Relaxed structures: F-43m BAs(110) on Pbcn BiVO4(010)

3 cells of BAs(110) on 2 of BiVO4(010), with [001] along [100]; the film is strained by +4.9% and +3.7% in the plane and −1.1% along its normal. The learned potential PET-MAD placed the film on the substrate, for up to three pairs of terminations. DFT then relaxed up to 6 Å on each side of the interface, with the rest of the substrate held and the rest of the film rigid, and the same atoms of each slab alone.

The interface (42 As, 42 B, 16 Bi, 64 O and 16 V atoms), relaxed in r2SCAN+rVV10:
180
Lattice="5.0138 0 0 0 10.5134 0 0 0 60.48" pbc="T T F"
O 3.266 0.197 7.212
O 1.741 2.43 7.218
O 3.266 5.453 7.212
O 1.741 7.686 7.218
V 2.506 1.311 8.167
Bi 0.001 3.939 8.187
V 2.506 6.568 8.167
Bi 0.001 9.196 8.187
O 1.23 0.415 9.085
O 3.788 2.207 9.08
O 1.23 5.672 9.085
O 3.788 7.463 9.08
O 1.199 3.08 9.931
O 3.816 4.799 9.928
O 1.199 8.337 9.931
O 3.816 10.056 9.928
V 2.506 3.944 10.768
V 2.506 9.201 10.768
Bi 0 1.316 10.878
Bi 0 6.572 10.878
O 3.222 2.84 11.801
O 1.792 5.048 11.803
O 3.222 8.097 11.801
O 1.792 10.305 11.803
O 4.276 0.214 13.158
O 0.737 2.415 13.158
O 4.276 5.47 13.158
O 0.737 7.671 13.158
Bi 2.507 3.942 14.053
Bi 2.507 9.199 14.053
V 0 1.314 14.205
V 0 6.571 14.205
O 1.279 0.438 15.061
O 3.735 2.19 15.061
O 1.279 5.695 15.061
O 3.735 7.447 15.061
O 1.279 3.066 15.87
O 3.735 4.819 15.87
O 1.279 8.323 15.87
O 3.735 10.075 15.87
V 0 3.942 16.726
V 0 9.199 16.726
Bi 2.507 1.314 16.879
Bi 2.507 6.571 16.879
O 4.276 2.842 17.774
O 0.737 5.043 17.774
O 4.276 8.099 17.774
O 0.737 10.3 17.774
O 3.244 0.214 19.12
O 1.769 2.415 19.12
O 3.244 5.47 19.12
O 1.769 7.671 19.12
Bi 0 3.942 20.015
Bi 0 9.199 20.015
V 2.507 1.314 20.168
V 2.507 6.571 20.168
O 1.228 0.438 21.024
O 3.786 2.19 21.024
O 1.228 5.695 21.024
O 3.786 7.447 21.024
O 1.228 3.066 21.833
O 3.786 4.819 21.833
O 1.228 8.323 21.833
O 3.786 10.075 21.833
V 2.507 3.942 22.689
V 2.507 9.199 22.689
Bi 0 1.314 22.841
Bi 0 6.571 22.841
O 3.244 2.842 23.736
O 1.769 5.043 23.736
O 3.244 8.099 23.736
O 1.769 10.3 23.736
O 4.239 0.142 25.012
O 0.78 2.35 25.035
O 0.696 7.766 25.108
O 4.232 5.475 25.169
V 4.987 1.262 26.032
Bi 2.507 3.948 25.987
Bi 2.511 9.198 25.997
V 5.006 6.628 26.142
O 3.695 2.124 26.793
O 1.199 0.346 26.937
O 1.312 5.811 26.938
O 3.792 7.434 27.101
O 1.109 3.245 27.877
O 3.638 10.076 27.935
O 3.601 4.479 28.008
O 1.297 8.399 28.064
Bi 2.526 1.363 28.795
V 0.112 9.507 28.752
V 4.993 4.007 28.913
Bi 2.384 6.52 28.871
O 0.715 0.375 29.459
O 0.498 5.482 29.571
O 4.725 2.757 30.172
O 4.625 8.785 30.242
As 3.021 0.615 31.503
B 4.142 2.519 31.467
As 2.78 4.154 31.527
B 4.061 9.202 31.487
As 2.739 7.559 31.626
B 3.791 5.843 31.991
B 1.614 0.616 33.093
As 0.384 2.38 33.128
As 0.351 9.365 33.139
B 1.556 4.125 33.217
As 0.355 5.857 33.22
B 1.505 7.614 33.26
As 2.838 0.611 34.814
B 4.093 2.354 34.806
B 4.079 9.385 34.818
As 2.838 4.105 34.851
B 4.033 5.862 34.868
As 2.831 7.628 34.861
B 1.566 0.609 36.508
As 0.326 2.362 36.508
B 1.566 4.114 36.508
As 0.326 5.866 36.508
B 1.566 7.618 36.508
As 0.326 9.371 36.508
As 2.833 0.61 38.18
B 4.073 2.361 38.181
As 2.833 4.114 38.18
B 4.073 5.866 38.181
As 2.833 7.619 38.18
B 4.073 9.37 38.181
B 1.566 0.609 39.853
As 0.326 2.362 39.853
B 1.566 4.114 39.853
As 0.326 5.866 39.853
B 1.566 7.618 39.853
As 0.326 9.371 39.853
As 2.833 0.61 41.525
B 4.073 2.361 41.526
As 2.833 4.114 41.525
B 4.073 5.866 41.526
As 2.833 7.619 41.525
B 4.073 9.37 41.526
B 1.566 0.609 43.198
As 0.326 2.362 43.198
B 1.566 4.114 43.198
As 0.326 5.866 43.198
B 1.566 7.618 43.198
As 0.326 9.371 43.198
As 2.833 0.61 44.87
B 4.073 2.361 44.87
As 2.833 4.114 44.87
B 4.073 5.866 44.87
As 2.833 7.619 44.87
B 4.073 9.37 44.87
B 1.566 0.609 46.543
As 0.326 2.362 46.543
B 1.566 4.114 46.543
As 0.326 5.866 46.543
B 1.566 7.618 46.543
As 0.326 9.371 46.543
As 2.833 0.61 48.215
B 4.073 2.361 48.215
As 2.833 4.114 48.215
B 4.073 5.866 48.215
As 2.833 7.619 48.215
B 4.073 9.37 48.215
B 1.555 0.611 49.885
As 0.318 2.365 49.883
B 1.555 4.115 49.885
As 0.318 5.87 49.883
B 1.555 7.62 49.885
As 0.318 9.374 49.883
As 2.894 0.61 51.57
B 4.074 2.36 51.561
As 2.894 4.115 51.57
B 4.074 5.865 51.561
As 2.894 7.619 51.57
B 4.074 9.369 51.561
B 1.318 0.61 52.796
B 1.318 4.114 52.796
B 1.318 7.619 52.796
As 0.324 2.36 53.279
As 0.324 5.864 53.279
As 0.324 9.369 53.279

The strained slab of F-43m BAs(110) alone (42 As and 42 B atoms), relaxed in r2SCAN+rVV10:
84
Lattice="5.0138 0 0 0 10.5134 0 0 0 35.84" pbc="T T F"
As 2.797 0.588 6.997
As 2.797 4.092 6.997
As 2.797 7.598 6.997
B 3.786 2.34 7.503
B 3.785 5.845 7.503
B 3.787 9.349 7.502
B 1.545 0.588 8.727
As 0.361 2.34 8.719
B 1.545 4.093 8.727
As 0.36 5.845 8.719
B 1.544 7.597 8.727
As 0.361 9.35 8.719
As 2.803 0.588 10.395
B 4.033 2.341 10.398
As 2.803 4.093 10.394
B 4.032 5.845 10.398
As 2.802 7.597 10.394
B 4.033 9.349 10.398
B 1.538 0.589 12.067
As 0.298 2.341 12.067
B 1.538 4.093 12.067
As 0.298 5.846 12.067
B 1.538 7.598 12.067
As 0.298 9.35 12.067
As 2.805 0.589 13.739
B 4.045 2.341 13.74
As 2.805 4.093 13.739
B 4.045 5.845 13.74
As 2.805 7.598 13.739
B 4.045 9.35 13.74
B 1.538 0.589 15.412
As 0.298 2.341 15.412
B 1.538 4.093 15.412
As 0.298 5.846 15.412
B 1.538 7.598 15.412
As 0.298 9.35 15.412
As 2.805 0.589 17.084
B 4.045 2.341 17.085
As 2.805 4.093 17.084
B 4.045 5.845 17.085
As 2.805 7.598 17.084
B 4.045 9.35 17.085
B 1.538 0.589 18.757
As 0.298 2.341 18.757
B 1.538 4.093 18.757
As 0.298 5.846 18.757
B 1.538 7.598 18.757
As 0.298 9.35 18.757
As 2.805 0.589 20.429
B 4.045 2.341 20.43
As 2.805 4.093 20.429
B 4.045 5.845 20.43
As 2.805 7.598 20.429
B 4.045 9.35 20.43
B 1.538 0.589 22.102
As 0.298 2.341 22.102
B 1.538 4.093 22.102
As 0.298 5.846 22.102
B 1.538 7.598 22.102
As 0.298 9.35 22.102
As 2.805 0.589 23.774
B 4.045 2.341 23.774
As 2.805 4.093 23.774
B 4.045 5.845 23.774
As 2.805 7.598 23.774
B 4.045 9.35 23.774
B 1.527 0.59 25.444
As 0.29 2.344 25.443
B 1.527 4.094 25.444
As 0.29 5.849 25.443
B 1.527 7.599 25.444
As 0.29 9.353 25.443
As 2.866 0.59 27.129
B 4.046 2.34 27.12
As 2.866 4.094 27.129
B 4.046 5.844 27.12
As 2.866 7.599 27.129
B 4.046 9.348 27.12
B 1.29 0.589 28.355
B 1.29 4.094 28.355
B 1.29 7.598 28.355
As 0.296 2.339 28.838
As 0.296 5.844 28.838
As 0.296 9.348 28.838
